Relaxed structures: P63/mmc Pm(0001) on Pnma TiSi(001)

4 cells of Pm(0001) on 2 of TiSi(001), with [2-1-10] along [010]; the film is strained by +2.5% and −0.9% in the plane and −0.8% along its normal. The learned potential PET-MAD placed the film on the substrate, for up to three pairs of terminations. DFT then relaxed up to 6 Å on each side of the interface, with the rest of the substrate held and the rest of the film rigid, and the same atoms of each slab alone.

The interface (Pm16Si20Ti20), relaxed in r2SCAN+rVV10:
56
Lattice="-7.2539 0 0 -3.6269 -6.4998 0 0 0 35.84" pbc="T T F"
Si -8.162 -6.284 6.879
Si -4.535 -6.284 6.879
Ti -6.35 -4.592 6.977
Ti -2.723 -4.592 6.977
Si -8.163 -2.946 7.803
Si -4.536 -2.946 7.803
Ti -6.349 -1.117 8.039
Ti -2.722 -1.117 8.039
Ti -8.162 -5.337 9.326
Ti -4.535 -5.337 9.326
Si -6.348 -3.519 9.361
Si -2.721 -3.519 9.361
Si -6.348 -0.286 10.438
Si -2.721 -0.286 10.438
Ti -8.161 -2.097 10.486
Ti -4.534 -2.097 10.486
Ti -6.347 -4.393 11.774
Ti -2.72 -4.393 11.774
Si -8.161 -6.214 11.857
Si -4.534 -6.214 11.857
Si -8.161 -2.964 12.907
Si -4.534 -2.964 12.907
Ti -6.347 -1.153 12.977
Ti -2.72 -1.153 12.977
Ti -8.159 -5.352 14.267
Ti -4.532 -5.352 14.267
Si -6.347 -3.537 14.359
Si -2.72 -3.537 14.359
Si -6.346 -0.282 15.375
Si -2.719 -0.282 15.375
Ti -8.161 -2.126 15.51
Ti -4.534 -2.126 15.51
Ti -6.344 -4.388 16.756
Ti -2.717 -4.388 16.756
Si -8.159 -6.212 16.879
Si -4.532 -6.212 16.879
Ti -6.345 -1.282 17.772
Ti -2.718 -1.282 17.772
Si -8.157 -3.117 18.045
Si -4.53 -3.116 18.046
Pm -8.189 -5.729 19.825
Pm -4.562 -5.728 19.825
Pm -6.337 -2.573 20.387
Pm -2.709 -2.574 20.387
Pm -6.444 -0.402 23.046
Pm -2.817 -0.401 23.047
Pm -8.18 -3.657 23.157
Pm -4.553 -3.657 23.157
Pm -6.355 -4.796 26.057
Pm -2.728 -4.796 26.057
Pm -4.542 -1.546 26.057
Pm -0.915 -1.546 26.057
Pm -8.182 -3.718 28.866
Pm -4.555 -3.718 28.866
Pm -6.369 -0.468 28.866
Pm -2.742 -0.468 28.866

The strained slab of P63/mmc Pm(0001) alone (Pm16), relaxed in r2SCAN+rVV10:
16
Lattice="-7.2539 0 0 -3.6269 -6.4998 0 0 0 22.4" pbc="T T F"
Pm -3.298 -5.361 6.927
Pm -5.095 -2.169 6.933
Pm -1.497 -2.167 6.95
Pm -6.93 -5.417 7.054
Pm -6.916 -0.966 9.708
Pm -8.748 -4.219 9.77
Pm -5.117 -4.23 9.762
Pm -3.301 -1.013 9.786
Pm -6.941 -5.458 12.806
Pm -3.314 -5.458 12.806
Pm -5.127 -2.208 12.806
Pm -1.5 -2.208 12.806
Pm -8.768 -4.38 15.616
Pm -5.141 -4.38 15.616
Pm -6.954 -1.13 15.616
Pm -3.327 -1.13 15.616
